Relaxed structures: Fm-3m Pt(111) on P6/mmm ZrB2(0001)

4 cells of Pt(111) on 3 of ZrB2(0001), with [1-10] along [1-100]; the film is strained by −1.5% and −1.5% in the plane and +2.2% along its normal. The learned potential PET-MAD placed the film on the substrate, for up to three pairs of terminations. DFT then relaxed up to 6 Å on each side of the interface, with the rest of the substrate held and the rest of the film rigid, and the same atoms of each slab alone.

The interface (B24Pt24Zr12), relaxed in r2SCAN+rVV10:
60
Lattice="0 5.4812 0 -4.7469 -2.7406 0 0 0 40.32" pbc="T T F"
B -4.745 -0.916 7.022
B -1.583 0.911 7.023
B -3.162 1.825 7.022
B -3.165 3.652 7.023
B -0.001 3.652 7.023
B -1.58 4.566 7.022
Zr -3.165 -0.002 8.657
Zr -1.583 2.739 8.657
Zr -0.001 5.479 8.657
B -1.582 0.913 10.445
B -3.165 1.826 10.445
B 0 1.826 10.445
B -3.165 3.653 10.445
B 0 3.653 10.445
B -1.582 4.566 10.445
Zr -3.165 0 12.209
Zr 0 0 12.209
Zr -1.582 2.741 12.209
B -3.165 -1.827 13.983
B -1.582 -0.913 13.983
B -1.582 0.913 13.983
B -3.165 1.827 13.983
B 0 1.827 13.983
B 0 3.654 13.983
Zr 0 0 15.747
Zr -3.165 0 15.755
Zr -1.583 2.74 15.754
B -3.168 -1.829 17.529
B -1.581 -0.912 17.528
B -1.58 0.912 17.527
B -3.168 1.829 17.53
B -0.001 1.825 17.528
B 0 3.657 17.529
Zr -3.164 -0.001 19.248
Zr -1.581 2.742 19.249
Zr -0.006 0.001 19.275
Pt -4.711 -0.002 21.556
Pt -2.332 1.363 21.551
Pt -2.334 4.115 21.556
Pt -4.698 2.739 21.853
Pt -3.906 -1.357 24.049
Pt -1.555 -0.001 24.047
Pt -3.905 1.354 24.048
Pt -1.543 2.739 24.025
Pt -3.101 0.037 26.362
Pt -0.729 1.409 26.37
Pt -3.101 2.778 26.371
Pt -0.729 4.147 26.37
Pt -4.647 -2.639 28.67
Pt -2.274 -1.268 28.67
Pt -4.647 0.102 28.67
Pt -2.274 1.472 28.67
Pt -3.855 -1.268 30.973
Pt -1.481 0.102 30.973
Pt -3.855 1.472 30.973
Pt -1.481 2.842 30.973
Pt -3.063 0.105 33.316
Pt -0.69 1.475 33.316
Pt -3.063 2.845 33.316
Pt -0.69 4.216 33.316

The strained slab of Fm-3m Pt(111) alone (Pt24), relaxed in r2SCAN+rVV10:
24
Lattice="0 5.4812 0 -4.7469 -2.7406 0 0 0 25.6" pbc="T T F"
Pt -2.437 1.19 7.018
Pt -0.063 2.56 7.018
Pt -2.437 3.93 7.018
Pt -0.063 5.301 7.018
Pt -3.977 -1.484 9.35
Pt -1.604 -0.114 9.35
Pt -3.977 1.257 9.35
Pt -1.604 2.627 9.35
Pt -3.121 -0.004 11.655
Pt -0.748 1.367 11.655
Pt -3.121 2.737 11.655
Pt -0.748 4.107 11.655
Pt -4.679 0.037 13.948
Pt -2.305 1.407 13.948
Pt -4.679 2.777 13.948
Pt -2.305 4.148 13.948
Pt -3.887 -1.334 16.25
Pt -1.513 0.037 16.25
Pt -3.887 1.407 16.25
Pt -1.513 2.777 16.25
Pt -3.095 0.04 18.593
Pt -0.722 1.41 18.593
Pt -3.095 2.78 18.593
Pt -0.722 4.151 18.593

The interface (B24Pt24Zr12), relaxed in r2SCAN+rVV10:
60
Lattice="0 5.4812 0 -4.7469 -2.7406 0 0 0 40.32" pbc="T T F"
Zr -3.167 0.001 7.216
Zr -0.003 0.001 7.216
Zr -1.585 2.741 7.216
B -1.584 0.912 8.921
B -3.167 1.824 8.921
B -0.002 1.824 8.921
B -3.166 3.652 8.921
B -0.002 3.652 8.921
B -1.584 4.565 8.921
Zr -3.166 -0.001 10.73
Zr -0.002 -0.001 10.73
Zr -1.584 2.74 10.73
B -3.165 -1.827 12.486
B -1.582 -0.913 12.486
B -1.582 0.913 12.486
B -3.165 1.827 12.486
B 0 1.827 12.486
B 0 3.654 12.486
Zr -3.165 0 14.259
Zr 0 0 14.259
Zr -1.582 2.741 14.259
B -1.583 0.914 16.023
B -3.164 1.827 16.023
B -0.001 1.827 16.022
B -3.164 3.653 16.022
B -0.001 3.653 16.023
B -1.583 4.566 16.023
Zr -3.166 -0.002 17.791
Zr 0 0 17.794
Zr -1.583 2.74 17.783
B -3.183 -1.818 19.517
B -4.73 -0.926 19.517
B -1.585 -0.897 19.519
B -4.731 0.919 19.519
B -1.585 0.892 19.519
B -3.183 1.816 19.519
Pt -1.584 2.737 20.885
Pt -3.959 -1.375 21.579
Pt -1.586 -0.003 21.576
Pt -3.957 1.366 21.576
Pt -0.804 1.38 23.85
Pt -3.151 2.735 23.85
Pt -0.804 4.091 23.849
Pt -3.169 -0.005 23.908
Pt -4.736 -2.718 26.188
Pt -2.359 -1.351 26.191
Pt -4.74 0.024 26.191
Pt -2.36 1.396 26.189
Pt -3.908 -1.285 28.493
Pt -1.535 0.085 28.493
Pt -3.908 1.455 28.493
Pt -1.535 2.826 28.493
Pt -3.116 0.085 30.796
Pt -0.743 1.455 30.796
Pt -3.116 2.826 30.796
Pt -0.743 4.196 30.796
Pt -4.698 -2.652 33.139
Pt -2.325 -1.282 33.139
Pt -4.698 0.088 33.139
Pt -2.325 1.458 33.139
